Relaxed surfaces of TiY3Pd12 (Im-3m)

Miller indices refer to the conventional cell with roughly a = 8.1 Å. A slab's termination, or an adsorbate's site, needn't be the most stable one. Unless it was free, the lattice is the bulk crystal's, which may come from another functional.

A (111) slab (60 Pd, 5 Ti and 15 Y atoms), relaxed in r2SCAN:
80
Lattice="11.4441 0 0 5.7221 9.9109 0 0 0 24.7594" pbc="T T F"
Y 11.444 3.294 7.649
Y 8.575 8.264 7.649
Y 14.313 8.264 7.649
Pd 1.427 0.824 7.741
Pd 10.017 0.824 7.741
Pd 4.354 0.91 7.745
Pd 7.09 0.91 7.745
Pd 2.965 3.316 7.745
Pd 8.479 3.316 7.745
Pd 4.333 5.685 7.745
Pd 7.111 5.685 7.745
Pd 5.722 8.263 7.741
Pd 10.044 5.799 7.808
Pd 12.844 5.799 7.808
Pd 11.444 8.224 7.808
Ti 5.722 3.304 8.062
Y 2.855 1.648 10.033
Y 8.589 1.648 10.033
Pd 5.722 1.68 10.041
Pd 4.316 4.115 10.041
Pd 7.128 4.115 10.041
Pd 10.058 4.175 10.015
Pd 12.83 4.175 10.015
Y 5.722 6.614 10.033
Pd 8.644 6.623 10.015
Ti 11.444 6.607 9.98
Pd 14.244 6.623 10.015
Pd 10.031 9.024 10.015
Pd 12.858 9.024 10.015
Pd 11.444 1.623 10.097
Pd 7.127 9.1 10.097
Pd 15.761 9.1 10.097
Pd 11.444 4.991 12.29
Pd 10.044 7.416 12.29
Pd 12.844 7.416 12.29
Ti 0 0 12.38
Pd 2.791 0 12.38
Y 5.722 0 12.38
Pd 8.654 0 12.38
Pd 1.395 2.417 12.38
Pd 10.049 2.417 12.38
Y 2.861 4.955 12.38
Y 8.583 4.955 12.38
Pd 4.327 7.494 12.38
Pd 7.117 7.494 12.38
Pd 4.322 2.495 12.469
Pd 7.122 2.495 12.469
Pd 5.722 4.92 12.469
Pd 1.405 0.811 14.663
Pd 10.039 0.811 14.663
Pd 4.308 0.887 14.744
Pd 7.136 0.887 14.744
Pd 2.922 3.288 14.744
Pd 8.522 3.288 14.744
Y 11.444 3.297 14.726
Pd 4.336 5.736 14.744
Pd 7.108 5.736 14.744
Pd 10.038 5.795 14.718
Pd 12.85 5.795 14.718
Pd 11.444 8.231 14.718
Pd 5.722 8.288 14.663
Y 8.577 8.263 14.726
Y 14.311 8.263 14.726
Ti 5.722 3.304 14.78
Ti 11.444 6.607 16.698
Pd 11.444 1.648 17.018
Pd 5.722 1.687 16.952
Pd 4.322 4.112 16.952
Pd 7.122 4.112 16.952
Pd 10.055 4.225 17.015
Pd 12.833 4.225 17.015
Pd 8.687 6.595 17.015
Pd 14.201 6.595 17.015
Pd 10.076 9.001 17.015
Pd 12.812 9.001 17.015
Pd 7.149 9.087 17.018
Pd 15.739 9.087 17.018
Y 2.853 1.647 17.111
Y 8.591 1.647 17.111
Y 5.722 6.617 17.111

A (110) slab (24 Pd, 2 Ti and 6 Y atoms), relaxed in r2SCAN with the first 16 atoms held:
32
Lattice="7.0081 0 0 -2.336 6.6073 0 0 0 25.3489" pbc="T T F"
Y 0 0 10.582
Pd 4.614 1.693 10.582
Ti 2.336 3.304 10.582
Pd 0.058 4.915 10.582
Pd 2.336 0.887 11.977
Pd 0.058 2.498 11.977
Pd 4.614 4.109 11.977
Pd 2.336 5.72 11.977
Y 4.672 1.652 13.443
Pd 2.336 3.304 13.372
Y 0 4.955 13.443
Pd 0 0 13.513
Pd 2.278 0.806 14.908
Pd 0 2.417 14.908
Pd 4.672 4.191 14.908
Pd 2.394 5.802 14.908
Pd 0 0 7.816
Y 4.682 1.645 7.808
Y -0.01 4.962 7.808
Pd 2.336 3.304 7.96
Pd 2.351 0.852 9.136
Pd 0.02 2.5 9.136
Pd 4.652 4.107 9.136
Pd 2.321 5.755 9.136
Ti 0 0 16.209
Pd 4.618 1.69 16.286
Pd 0.054 4.917 16.286
Y 2.336 3.304 16.437
Pd 2.151 0.647 17.591
Pd -0.107 2.243 17.591
Pd 4.779 4.364 17.591
Pd 2.521 5.961 17.591

A (211) slab (48 Pd, 4 Ti and 12 Y atoms), relaxed in r2SCAN with the first 24 atoms held:
64
Lattice="7.0081 0 0 0 11.4441 0 0 0 27.709" pbc="T T F"
Pd 6.95 1.395 11.759
Pd 0 4.327 11.841
Pd 0 7.117 11.841
Pd 6.95 10.049 11.759
Pd 2.394 0 12.565
Y 2.336 2.861 12.605
Pd 2.278 5.722 12.646
Y 2.336 8.583 12.605
Pd 4.672 1.395 13.37
Pd 4.672 10.049 13.37
Pd 4.73 4.327 13.452
Pd 4.73 7.117 13.452
Y 0 0 14.257
Pd 0 2.932 14.257
Ti 0 5.722 14.257
Pd 0 8.513 14.257
Pd 2.336 1.395 15.144
Pd 2.278 4.327 15.063
Pd 2.278 7.117 15.063
Pd 2.336 10.049 15.144
Pd 4.614 0 15.95
Y 4.672 2.861 15.909
Pd 4.73 5.722 15.868
Y 4.672 8.583 15.909
Y 2.262 0 7.716
Pd 2.457 2.941 7.811
Pd 2.457 8.503 7.811
Ti 2.448 5.722 8.104
Pd 4.637 4.365 8.49
Pd 4.637 7.079 8.49
Pd 4.636 1.357 8.592
Pd 4.636 10.087 8.592
Pd 0.084 5.722 9.146
Y 6.996 2.857 9.205
Y 6.996 8.587 9.205
Pd 6.961 0 9.332
Pd 2.346 1.39 10.134
Pd 2.304 4.314 10.134
Pd 2.304 7.13 10.134
Pd 2.346 10.054 10.134
Ti 4.649 0 10.968
Pd 4.692 2.794 10.955
Y 4.702 5.722 10.973
Pd 4.692 8.65 10.955
Pd 7.001 4.317 16.673
Pd 7.001 7.127 16.673
Pd 0.046 1.415 16.751
Pd 0.046 10.029 16.751
Ti 2.28 0 17.525
Pd 2.338 2.794 17.548
Y 2.348 5.722 17.546
Pd 2.338 8.651 17.548
Pd 4.659 1.382 18.372
Pd 4.704 4.286 18.418
Pd 4.704 7.158 18.418
Pd 4.659 10.062 18.372
Pd 0.041 0 19.103
Y 6.978 2.859 19.249
Pd 0.011 5.722 19.158
Y 6.978 8.585 19.249
Pd 2.334 1.365 19.809
Pd 2.334 10.079 19.809
Pd 2.328 4.234 19.916
Pd 2.328 7.21 19.916

A (100) slab (36 Pd, 3 Ti and 9 Y atoms), relaxed in r2SCAN with the first 16 atoms held:
48
Lattice="8.0922 0 0 0 8.0922 0 0 0 25.4652" pbc="T T F"
Pd 4.046 2.073 11.696
Pd 2.073 4.046 11.696
Pd 6.019 4.046 11.696
Pd 4.046 6.019 11.696
Pd 1.973 0 11.796
Pd 6.119 0 11.796
Pd 0 1.973 11.796
Pd 0 6.119 11.796
Ti 0 0 13.769
Y 4.046 0 13.769
Pd 1.973 1.973 13.769
Pd 6.119 1.973 13.769
Y 0 4.046 13.769
Y 4.046 4.046 13.769
Pd 1.973 6.119 13.769
Pd 6.119 6.119 13.769
Pd 2.047 0 7.737
Pd 6.045 0 7.737
Pd 0 2.047 7.737
Pd 0 6.045 7.737
Pd 4.046 2.111 7.806
Pd 2.111 4.046 7.806
Pd 5.981 4.046 7.806
Pd 4.046 5.981 7.806
Ti 4.046 4.046 9.633
Y 0 0 9.668
Y 4.046 0 9.709
Pd 2.069 2.069 9.729
Pd 6.024 2.069 9.729
Y 0 4.046 9.709
Pd 2.069 6.024 9.729
Pd 6.024 6.024 9.729
Pd 1.969 0 15.816
Pd 6.123 0 15.816
Pd 0 1.969 15.816
Pd 4.046 2.029 15.82
Pd 2.029 4.046 15.82
Pd 6.063 4.046 15.82
Pd 0 6.123 15.816
Pd 4.046 6.063 15.82
Ti 4.046 4.046 17.43
Pd 2.099 2.099 17.729
Pd 5.993 2.099 17.729
Pd 2.099 5.993 17.729
Pd 5.993 5.993 17.729
Y 0 0 17.882
Y 4.046 0 17.89
Y 0 4.046 17.89
